Relaxed surfaces of NiGa2O4 (Imma)

Miller indices refer to the conventional cell with roughly a = 5.9 Å, b = 5.8 Å, c = 8.2 Å. A slab's termination, or an adsorbate's site, needn't be the most stable one. Unless it was free, the lattice is the bulk crystal's, which may come from another functional.

A (110) slab (16 Ga, 8 Ni and 32 O atoms), relaxed in r2SCAN with the first 26 atoms held:
56
Lattice="8.2437 0 0 0 8.2658 0 0 0 22.2439" pbc="T T F"
O 6.191 1.786 10.028
O 2.069 5.919 10.028
Ni 0 1.846 10.089
O 0.106 3.882 10.119
Ga 2.061 3.913 10.089
O 4.016 3.944 10.059
Ni 4.122 5.979 10.089
O 4.228 8.015 10.119
Ga 6.183 8.046 10.089
O 8.138 8.077 10.059
O 2.053 1.906 10.15
O 6.175 6.039 10.15
Ga 5.089 2.857 11.122
Ga 0.968 6.99 11.122
O 0.106 1.833 12.125
O 2.053 3.809 12.094
O 4.228 5.966 12.125
O 6.175 7.942 12.094
Ga 2.061 1.802 12.155
O 4.016 1.771 12.185
Ni 0 3.869 12.155
O 6.191 3.929 12.216
Ga 6.183 5.935 12.155
O 8.138 5.904 12.185
Ni 4.122 8.002 12.155
O 2.069 8.062 12.216
Ga 0.3 3.392 7.701
O 8.066 1.678 7.825
O 6.686 3.821 7.839
O 4.272 1.963 7.917
O 0.231 5.989 7.898
O 1.986 3.927 8.049
Ni 4.037 3.878 8.02
O 3.904 5.75 8.017
Ni 0.029 8 8.044
O 2.036 8.034 7.979
Ga 6.109 1.73 8.1
Ga 2.131 6.176 8.116
O 6.304 8.138 8.165
Ga 3.176 0.822 8.959
Ga 7.267 5.152 9.039
Ga 3.145 4.696 13.205
Ga 7.297 0.76 13.285
O 2.182 1.71 14.079
Ga 6.253 3.672 14.128
Ga 1.987 8.118 14.144
Ni 4.151 1.848 14.199
O 8.026 4.098 14.227
O 6.108 5.921 14.195
Ni 8.159 5.97 14.224
O 6.158 1.814 14.265
O 4.352 3.86 14.346
O 0.15 7.885 14.327
O 2.564 6.027 14.404
O 3.945 8.17 14.419
Ga 4.422 6.455 14.543

A (110) slab (16 Ga, 8 Ni and 32 O atoms), relaxed in r2SCAN with the first 29 atoms held:
56
Lattice="8.2437 0 0 0 8.2658 0 0 0 22.2439" pbc="T T F"
Ga 0.3 3.392 6.451
O 8.066 1.678 6.575
O 6.686 3.821 6.589
O 0.231 5.989 6.648
O 4.272 1.963 6.667
O 2.036 8.034 6.729
Ga 6.109 1.73 6.85
O 1.986 3.927 6.799
Ni 4.037 3.878 6.77
O 3.904 5.75 6.767
Ni 0.029 8 6.794
Ga 2.131 6.176 6.866
O 6.304 8.138 6.915
Ga 3.176 0.822 7.709
Ga 7.267 5.152 7.789
Ni 0 1.846 8.839
O 6.191 1.786 8.778
Ga 2.061 3.913 8.839
O 4.016 3.944 8.809
O 2.069 5.919 8.778
Ni 4.122 5.979 8.839
Ga 6.183 8.046 8.839
O 8.138 8.077 8.809
O 2.053 1.906 8.9
O 0.106 3.882 8.869
O 6.175 6.039 8.9
O 4.228 8.015 8.869
Ga 5.089 2.857 9.872
Ga 0.968 6.99 9.872
O 2.001 3.789 10.82
O 0.074 1.82 10.877
Ga 2.025 1.789 10.933
O 4.029 1.802 10.922
O 6.179 3.973 10.892
Ga 6.228 5.946 10.899
O 6.179 7.93 10.873
O 2.096 8.031 10.906
Ni 4.127 8.075 10.872
Ni 8.222 3.858 10.98
O 8.165 5.918 10.968
O 4.236 5.976 11.07
Ga 3.041 4.647 12.004
Ga 7.29 0.761 12.063
O 2.176 1.673 12.82
Ni 4.148 1.834 12.944
Ga 6.223 3.717 12.853
Ga 1.997 8.065 12.863
O 6.143 1.85 12.992
O 8.024 4.072 12.988
O 6.143 5.865 12.962
Ni 8.186 5.956 13.007
O 4.311 3.851 13.09
O 2.484 6.03 13.15
Ga 4.421 6.422 13.124
O 0.154 7.885 13.074
O 3.949 8.147 13.117

A (110) slab with OH added as an adsorbate (16 Ga, 1 H, 8 Ni and 33 O atoms, net moment 1 μB), relaxed in r2SCAN with the first 29 atoms held:
58
Lattice="8.2437 0 0 0 8.2658 0 0 0 22.2439" pbc="T T F"
Ga 0.3 3.392 6.451
O 8.066 1.678 6.575
O 6.686 3.821 6.589
O 0.231 5.989 6.648
O 4.272 1.963 6.667
O 2.036 8.034 6.729
Ga 6.109 1.73 6.85
O 1.986 3.927 6.799
Ni 4.037 3.878 6.77
O 3.904 5.75 6.767
Ni 0.029 8 6.794
Ga 2.131 6.176 6.866
O 6.304 8.138 6.915
Ga 3.176 0.822 7.709
Ga 7.267 5.152 7.789
Ni 0 1.846 8.839
O 6.191 1.786 8.778
Ga 2.061 3.913 8.839
O 4.016 3.944 8.809
O 2.069 5.919 8.778
Ni 4.122 5.979 8.839
Ga 6.183 8.046 8.839
O 8.138 8.077 8.809
O 2.053 1.906 8.9
O 0.106 3.882 8.869
O 6.175 6.039 8.9
O 4.228 8.015 8.869
Ga 5.089 2.857 9.872
Ga 0.968 6.99 9.872
O 0.107 1.844 10.926
Ga 2.053 1.826 10.93
O 4.036 1.764 10.905
O 2.045 3.829 10.871
O 6.184 3.96 10.898
O 4.219 5.959 10.868
Ga 6.162 5.954 10.915
O 6.197 7.943 10.86
O 2.089 8.044 10.902
Ni 4.139 8.014 10.872
Ni 8.239 3.892 11.004
O 8.138 5.936 10.99
Ga 7.282 0.746 12.035
Ga 3.185 4.806 11.96
Ga 2.043 7.975 12.819
O 2.323 1.629 12.857
Ni 4.177 1.766 12.895
Ga 6.169 3.746 12.852
O 6 5.856 12.918
O 4.066 8.187 12.946
O 6.071 1.831 12.966
O 4.259 3.66 13.002
O 7.958 4.096 13.025
Ni 8.049 5.986 13.025
O 0.175 7.906 13.063
O 2.649 6.115 13.214
Ga 4.51 6.589 13.792
O 4.766 6.471 15.545
H 3.955 6.32 16.037

A (110) slab (16 Ga, 8 Ni and 32 O atoms), relaxed in r2SCAN with the first 29 atoms held:
56
Lattice="8.2437 0 0 0 8.2658 0 0 0 22.2439" pbc="T T F"
Ga 0.3 3.392 6.451
O 8.066 1.678 6.575
O 6.686 3.821 6.589
O 0.231 5.989 6.648
O 4.272 1.963 6.667
O 2.036 8.034 6.729
Ga 6.109 1.73 6.85
O 1.986 3.927 6.799
Ni 4.037 3.878 6.77
O 3.904 5.75 6.767
Ni 0.029 8 6.794
Ga 2.131 6.176 6.866
O 6.304 8.138 6.915
Ga 3.176 0.822 7.709
Ga 7.267 5.152 7.789
Ni 0 1.846 8.839
O 6.191 1.786 8.778
Ga 2.061 3.913 8.839
O 4.016 3.944 8.809
O 2.069 5.919 8.778
Ni 4.122 5.979 8.839
Ga 6.183 8.046 8.839
O 8.138 8.077 8.809
O 2.053 1.906 8.9
O 0.106 3.882 8.869
O 6.175 6.039 8.9
O 4.228 8.015 8.869
Ga 5.089 2.857 9.872
Ga 0.968 6.99 9.872
O 0.101 1.839 10.921
Ga 2.051 1.824 10.924
O 4.037 1.76 10.904
O 2.045 3.825 10.862
O 6.186 3.961 10.896
O 4.226 5.962 10.886
Ga 6.169 5.955 10.919
O 6.191 7.94 10.865
O 2.089 8.048 10.899
Ni 4.137 8.012 10.878
Ni 8.241 3.885 10.995
O 8.141 5.931 10.98
Ga 7.275 0.749 12.037
Ga 3.169 4.808 11.962
O 2.306 1.639 12.848
Ga 6.178 3.747 12.846
Ga 2.024 7.987 12.82
Ni 4.165 1.776 12.892
O 6.045 5.848 12.949
O 6.069 1.836 12.971
O 4.26 3.674 13.002
O 7.977 4.076 13.013
Ni 8.107 5.968 13.006
O 4.04 8.193 12.989
O 0.161 7.907 13.064
O 2.556 6.109 13.187
Ga 4.495 6.568 13.802

A (110) slab (16 Ga, 8 Ni and 32 O atoms), relaxed in HSE06+D4 with the first 29 atoms held:
56
Lattice="8.2437 0 0 0 8.2658 0 0 0 22.2439" pbc="T T F"
Ga 0.3 3.392 6.451
O 8.066 1.678 6.575
O 6.686 3.821 6.589
O 0.231 5.989 6.648
O 4.272 1.963 6.667
O 2.036 8.034 6.729
Ga 6.109 1.73 6.85
O 1.986 3.927 6.799
Ni 4.037 3.878 6.77
O 3.904 5.75 6.767
Ni 0.029 8 6.794
Ga 2.131 6.176 6.866
O 6.304 8.138 6.915
Ga 3.176 0.822 7.709
Ga 7.267 5.152 7.789
Ni 0 1.846 8.839
O 6.191 1.786 8.778
Ga 2.061 3.913 8.839
O 4.016 3.944 8.809
O 2.069 5.919 8.778
Ni 4.122 5.979 8.839
Ga 6.183 8.046 8.839
O 8.138 8.077 8.809
O 2.053 1.906 8.9
O 0.106 3.882 8.869
O 6.175 6.039 8.9
O 4.228 8.015 8.869
Ga 5.089 2.857 9.872
Ga 0.968 6.99 9.872
O 2.001 3.792 10.805
O 0.077 1.821 10.866
Ga 2.025 1.794 10.913
O 4.022 1.81 10.901
O 6.178 3.979 10.87
Ga 6.231 5.949 10.88
O 6.181 7.93 10.858
O 2.095 8.036 10.887
Ni 4.125 8.088 10.851
Ni 8.223 3.861 10.969
O 8.162 5.922 10.95
O 4.237 5.977 11.044
Ga 7.291 0.762 12.032
Ga 3.05 4.647 11.971
O 2.171 1.677 12.793
Ga 6.218 3.711 12.817
Ga 1.996 8.079 12.828
Ni 4.145 1.84 12.923
O 6.123 5.882 12.929
O 6.144 1.848 12.951
O 8.001 4.082 12.974
Ni 8.163 5.965 12.987
O 0.16 7.887 13.038
O 4.318 3.855 13.051
O 2.511 6.027 13.116
Ga 4.413 6.435 13.074
O 3.94 8.151 13.079

A (110) slab with OH added as an adsorbate (16 Ga, 1 H, 8 Ni and 33 O atoms, net moment 1 μB), relaxed in HSE06+D4 with the first 29 atoms held:
58
Lattice="8.2437 0 0 0 8.2658 0 0 0 22.2439" pbc="T T F"
Ga 0.3 3.392 6.451
O 8.066 1.678 6.575
O 6.686 3.821 6.589
O 0.231 5.989 6.648
O 4.272 1.963 6.667
O 2.036 8.034 6.729
Ga 6.109 1.73 6.85
O 1.986 3.927 6.799
Ni 4.037 3.878 6.77
O 3.904 5.75 6.767
Ni 0.029 8 6.794
Ga 2.131 6.176 6.866
O 6.304 8.138 6.915
Ga 3.176 0.822 7.709
Ga 7.267 5.152 7.789
Ni 0 1.846 8.839
O 6.191 1.786 8.778
Ga 2.061 3.913 8.839
O 4.016 3.944 8.809
O 2.069 5.919 8.778
Ni 4.122 5.979 8.839
Ga 6.183 8.046 8.839
O 8.138 8.077 8.809
O 2.053 1.906 8.9
O 0.106 3.882 8.869
O 6.175 6.039 8.9
O 4.228 8.015 8.869
Ga 5.089 2.857 9.872
Ga 0.968 6.99 9.872
O 6.2 7.942 10.847
O 0.113 1.845 10.918
Ga 2.056 1.829 10.907
O 4.032 1.768 10.885
O 2.046 3.831 10.856
O 6.183 3.964 10.878
O 4.224 5.961 10.858
Ga 6.164 5.955 10.895
Ni 4.139 8.016 10.855
O 2.089 8.05 10.884
Ni 8.242 3.895 10.993
O 8.138 5.939 10.972
Ga 3.189 4.808 11.93
Ga 7.282 0.751 12.007
O 2.336 1.634 12.828
Ga 6.165 3.747 12.82
Ga 2.044 7.985 12.788
Ni 4.173 1.772 12.862
O 6.057 1.834 12.921
O 5.99 5.862 12.888
O 4.058 8.205 12.929
O 4.26 3.655 12.962
O 7.941 4.1 13.01
Ni 8.034 5.993 13.004
O 0.18 7.912 13.03
O 2.66 6.126 13.173
Ga 4.509 6.601 13.748
O 4.762 6.489 15.501
H 3.961 6.345 16.003
